Relaxed structures: P31c Ge3N4(10-10) on F-43m InP(110)

1 cell of Ge3N4(10-10) on 2 of InP(110), with [0001] along [001]; the film is strained by +1.4% and −0.8% in the plane and −0.2% along its normal. The learned potential PET-MAD placed the film on the substrate, for up to three pairs of terminations. DFT then relaxed up to 6 Å on each side of the interface, with the rest of the substrate held and the rest of the film rigid, and the same atoms of each slab alone.

The strained slab of P31c Ge3N4(10-10) alone (36 Ge and 48 N atoms), relaxed in r2SCAN+rVV10:
84
Lattice="0 5.886 0 -8.3241 0 0 0 0 33.6" pbc="T T F"
Ge -0.095 0.661 6.743
N -8.129 2.437 6.907
N -5.088 2.986 7.068
N -1.82 0.863 7.312
N -7.466 5.21 7.348
Ge -6.707 3.457 7.434
N -2.51 3.873 7.683
Ge -1.363 2.57 7.955
Ge -4.194 3.533 8.514
Ge -2.311 5.47 8.534
N -3.985 5.309 9.251
Ge -7.531 5.399 9.252
N -6.695 3.792 9.375
N -0.908 2.452 9.735
N -6.597 0.951 9.781
N -0.937 5.455 9.774
N -3.862 2.284 9.889
Ge -4.814 0.717 10.24
Ge -7.502 2.458 10.322
Ge -2.327 2.478 10.882
Ge -1.263 5.44 11.548
N -2.271 0.994 11.954
N -2.213 3.943 11.976
N -5.083 0.37 12.067
N -7.444 2.339 12.15
N -7.998 5.29 12.469
Ge -6.758 0.734 12.75
Ge -3.645 0.735 13.161
Ge -7.807 3.678 13.352
Ge -2.597 3.677 13.761
N -3.838 2.348 14.042
N -0.922 3.313 14.444
N -3.278 5.283 14.362
N -6.372 0.998 14.534
N -6.432 3.937 14.558
Ge -5.408 2.495 14.997
Ge -6.49 5.432 15.627
Ge -0.682 3.704 16.226
Ge -3.335 5.438 16.192
N -8.126 5.308 16.478
N -2.429 1.007 16.818
N -5.07 2.484 16.801
N -2.428 3.949 16.786
N -5.07 5.426 16.803
N -8.124 2.365 17.127
Ge -0.683 0.763 17.379
Ge -3.335 2.496 17.413
Ge -6.487 2.489 17.978
Ge -5.407 5.438 18.608
N -6.432 0.994 19.047
N -6.375 3.943 19.069
N -0.921 0.37 19.16
N -3.281 2.339 19.243
N -3.836 5.29 19.561
Ge -2.596 0.734 19.842
Ge -7.807 0.735 20.253
Ge -3.645 3.678 20.445
Ge -6.759 3.677 20.853
N -8 2.348 21.134
N -5.084 3.313 21.536
N -7.44 5.283 21.455
N -2.209 0.998 21.626
N -2.27 3.937 21.651
Ge -1.266 2.496 22.053
Ge -2.327 5.421 22.717
Ge -7.501 5.404 23.279
Ge -4.815 3.665 23.362
N -3.876 5.241 23.695
N -0.94 2.496 23.829
N -6.597 3.898 23.823
N -0.908 5.377 23.861
N -6.692 0.854 24.221
Ge -7.533 2.459 24.338
N -3.988 2.372 24.363
Ge -4.192 0.592 25.084
Ge -2.306 2.522 25.072
Ge -1.365 5.498 25.641
N -2.506 0.92 25.913
Ge -6.723 0.527 26.16
N -7.479 2.28 26.246
N -1.828 3.798 26.307
N -5.11 0.043 26.514
N -8.14 5.392 26.712
Ge -0.107 3.606 26.9
